Relaxed point defects in Cu7Ge (Fm-3m)

Each is one defect in a periodic cell, named by the atoms that it adds and removes. Nearby atoms may have rearranged, and its site needn't be the most stable one. Unless it was free, the lattice is the bulk crystal's, which may come from another functional.

One interstitial O atom (Cu56Ge8O), relaxed in PBEsol with the lattice free:
65
Lattice="7.2512 0 -7.2512 -7.2512 -7.2512 0 0 7.2512 -7.2512" pbc="T T T"
Cu 3.635 3.632 -14.495
Cu 5.438 5.435 -14.497
Cu 7.241 7.238 -14.495
Cu 1.812 1.809 -14.317
Cu 5.438 3.63 -12.692
Cu 3.633 5.435 -12.692
Cu 7.243 5.435 -12.692
Cu 5.438 7.24 -12.692
Ge 0.002 -0.001 -10.877
Cu 1.812 1.809 -10.876
Ge 3.623 3.62 -10.877
Cu 7.241 3.632 -10.889
Cu 5.438 5.435 -10.887
Cu 3.635 7.238 -10.889
Cu 1.812 -3.441 -9.066
Cu -0.021 -1.799 -9.068
Cu -1.796 -0.024 -9.068
Cu 1.812 -0.001 -9.066
Cu -3.438 1.809 -9.066
Cu 0.002 1.809 -9.066
Cu 3.622 1.809 -9.066
Cu 7.063 1.809 -9.066
Cu 1.812 3.619 -9.066
Cu 5.42 3.642 -9.068
Cu 3.645 5.417 -9.068
Cu 1.812 7.06 -9.066
Cu -0.001 -0.004 -7.253
Ge 3.623 -0.001 -7.256
Cu 1.812 1.809 -7.257
Ge 0.002 3.62 -7.256
Cu 3.625 3.622 -7.253
Ge -0.03 -3.599 -7.224
Cu -1.813 -1.816 -7.247
Cu 1.814 -1.799 -7.233
Ge -3.596 -0.033 -7.224
Cu -1.796 1.811 -7.233
Cu 5.42 1.808 -7.233
Cu 1.811 5.417 -7.233
Cu 1.814 -0.024 -5.458
Cu -0.021 1.811 -5.458
Cu 3.645 1.808 -5.458
Cu 1.811 3.642 -5.458
Cu -0.021 -5.443 -5.423
Cu -1.813 -3.622 -5.441
Cu 1.814 -3.609 -5.423
Cu -3.619 -1.816 -5.441
Cu -0.008 -1.816 -5.441
Cu -5.44 -0.024 -5.423
Cu -1.813 -0.011 -5.441
Cu -3.606 1.811 -5.423
Cu 1.812 1.809 -3.816
Ge -3.596 -3.599 -3.658
Ge -0.03 -0.033 -3.658
Cu -1.796 -5.443 -3.648
Cu -0.001 -3.629 -3.628
Cu -5.44 -1.799 -3.648
Cu -1.813 -1.816 -3.635
Cu 1.814 -1.834 -3.648
Cu -3.626 -0.004 -3.628
Cu -1.831 1.811 -3.648
O -5.439 -5.442 -1.815
Cu -1.796 -3.609 -1.814
Cu -3.606 -1.799 -1.814
Cu -0.021 -1.834 -1.814
Cu -1.831 -0.024 -1.814
